Computed properties of TaW2MoCo2 (Fmm2)

TaW2MoCo2 was modelled from TaNb2MoCo2 (Fmm2; itself a constructed crystal) by replacing Nb by W.

Method
Structure relaxed by r2SCAN in a DFT program. Relaxed separately: the hybrid HSE06.

Computing times, on virtual CPUs of a shared AMD EPYC server
Method | k-points | One run
r2SCAN | 10×10×10 | 93 s on 1 CPU
r2SCAN+rVV10 | 10×10×10 | 79 s on 1 CPU
HSE06 | 8×8×8 | 66 s on 6 CPUs
One run is the wall time to compute the 6-atom cell from scratch, at fixed geometry with those k-points, plus any analysis of its bands, orbitals and charges, which differs between methods.

The properties listed below are for a state with no moment on Co. The plasma energy is the unscreened one, from the bands' slopes on the Fermi surface, which was sampled on a fine grid of its own, and not on the k-mesh. It is not the plasmon's energy, which is shifted by transitions between bands. Among metals that have been measured, Drude fits to optical data mostly come within 10% of such values for simple and noble metals. They are up to about 40% lower for transition metals and their compounds, and lower still for strongly correlated ones. The mean over directions is a root mean square. Spin-orbit coupling can matter with Ta and W: in tests on metals with 5d elements, it lowered the plasma energy by 5% typically and 17% at most. The resistivity is only the part that phonons cause in a perfect, ordered crystal, by the Boltzmann equation with harmonic phonons and no thermal expansion. In tests, half of 74 compounds measured 1.1 to 2 times r2SCAN's value, or 1.2 to 2.1 times PBEsol's, in part from their defects. A quarter measured more, carbides often several times as much, and a few about a third less than was computed. Spin-orbit coupling is left out, and can matter with Ta or W: in tests with Ta, W, Re, Ir and Pt, leaving it out put the resistivity 4 to 36% low. With a mean free path under about 3 nm a real metal's resistivity begins to saturate. That is left out, and may be why PBEsol puts titanium's and vanadium's about 25% high. Vanadium's is 60% high in r2SCAN, which makes its coupling too strong. The mean over directions is the inverse of the mean conductivity, and is near a polycrystal's value. HSE06 tends to make a metal's bands too wide and its moments too large, so a GGA is often nearer to measurement.

Structure
The crystal is orthorhombic (Fmm2). Its primitive cell in POSCAR format:
TaW2MoCo2
1.0
0 4.2257 4.2192
2.3967 0 4.2192
2.3967 4.2257 0
Co W Mo Ta
2 2 1 1
Direct
0.0923 0.0923 0.4077
0.5923 0.5923 0.9077
0.5021 0.1822 0.8178
0.1822 0.5021 0.4979
0.6813 0.6813 0.3187
0.0009 0.0009 0.9991

Properties
Method | Formation energy (eV/atom) | Volume per atom (Å³) | Resistivity from phonons at 300 K (mean over directions), in μΩ cm | Drude plasma energy (mean over directions), in eV
r2SCAN | 0.016 | 14.24 | 69.4 | 3.12
HSE06 | 0.202 | 14.12 | n/a | n/a

It has no band gap in r2SCAN. It has none in HSE06 either. The machine-learned potential SevenNet-l3i5 disagrees on the formation energy, giving −0.208 eV/atom.

Stability
At 0 K, r2SCAN finds no imaginary vibration in a supercell of 384 atoms.